Relaxed structures: Fm-3m YH2(111) on P-3m1 PtS2(0001)

1 cell of YH2(111) on 1 of PtS2(0001), with [1-10] along [11-20]; the film is strained by −3.1% and −3.1% in the plane and +1.2% along its normal. The learned potential PET-MAD placed the film on the substrate, for up to three pairs of terminations. DFT then relaxed up to 6 Å on each side of the interface, with the rest of the substrate held and the rest of the film rigid, and the same atoms of each slab alone.

The interface (8 H, 5 Pt, 10 S and 4 Y atoms), relaxed in r2SCAN+rVV10:
27
Lattice="3.5561 0 0 -1.7781 3.0797 0 0 0 48" pbc="T T F"
S 1.774 1.02 6.509
Pt 1.774 3.072 7.746
S -0.004 2.048 8.959
S 1.778 1.027 11.593
Pt 0 0 12.818
S 0 2.053 14.043
S 1.778 1.027 16.686
Pt 0 0 17.911
S 0 2.053 19.136
S 1.778 1.027 21.78
Pt 0 0 23.005
S 0 2.053 24.23
S 1.768 1.03 26.75
Pt 3.549 0.001 27.97
S -0.001 2.051 29.364
Y 1.776 3.078 31.313
H 1.775 1.025 31.514
H -0.003 2.052 32.28
H 3.55 0.002 33.603
Y -0.007 2.055 34.5
H 1.771 1.029 35.227
H -0.014 2.06 36.694
Y 1.765 1.032 37.482
H 3.542 0.007 38.302
H 1.762 1.032 39.756
Y 3.545 0.005 40.492
H -0.011 2.064 41.467

The slab of P-3m1 PtS2(0001) alone (5 Pt and 10 S atoms), relaxed in r2SCAN+rVV10:
15
Lattice="3.5561 0 0 -1.7781 3.0797 0 0 0 35.84" pbc="T T F"
S 1.774 1.02 6.52
Pt 1.774 3.072 7.757
S -0.004 2.048 8.97
S 1.778 1.027 11.604
Pt 0 0 12.829
S 0 2.053 14.054
S 1.778 1.027 16.697
Pt 0 0 17.922
S 0 2.053 19.147
S 1.778 1.027 21.791
Pt 0 0 23.016
S 0 2.053 24.241
S 1.78 1.027 26.871
Pt -1.776 3.079 28.083
S 0.002 2.053 29.32

The strained slab of Fm-3m YH2(111) alone (8 H and 4 Y atoms), relaxed in r2SCAN+rVV10:
12
Lattice="3.5561 0 0 -1.7781 3.0797 0 0 0 24" pbc="T T F"
H 1.751 1.041 6.544
Y 3.528 0.015 7.54
H -0.028 2.068 8.218
H 3.529 0.014 9.693
Y -0.029 2.068 10.49
H 1.748 1.042 11.293
H -0.02 2.062 12.722
Y 1.759 1.034 13.511
H 3.536 0.009 14.331
H 1.757 1.034 15.784
Y 3.539 0.007 16.521
H -0.016 2.067 17.495
